Relaxed structures from a DFT study of gaseous V(SH); name: (sulfanyl)vanadium

They can include metastable forms and fragments. An ion may have rearranged or come apart. Learned potentials proposed many of the starting structures.

The neutral form of V(SH) (1 H, 1 S and 1 V atoms, quintet), relaxed in ωB97X-D3(BJ):
3
pbc="F F F"
V 0.281 0.344 -1.572
S -0.065 0.487 0.681
H -0.216 -0.831 0.89

The cation of V(SH) (1 H, 1 S and 1 V atoms, charge +1, quartet), relaxed in ωB97X-D3(BJ):
3
pbc="F F F"
V 0.242 0.283 -1.552
S -0.077 0.511 0.613
H -0.164 -0.794 0.939

The anion of V(SH) (1 H, 1 S and 1 V atoms, charge -1, quartet), relaxed in ωB97X-D3(BJ):
3
pbc="F F F"
V 0.259 0.287 -1.665
S -0.091 0.515 0.707
H -0.167 -0.803 0.958
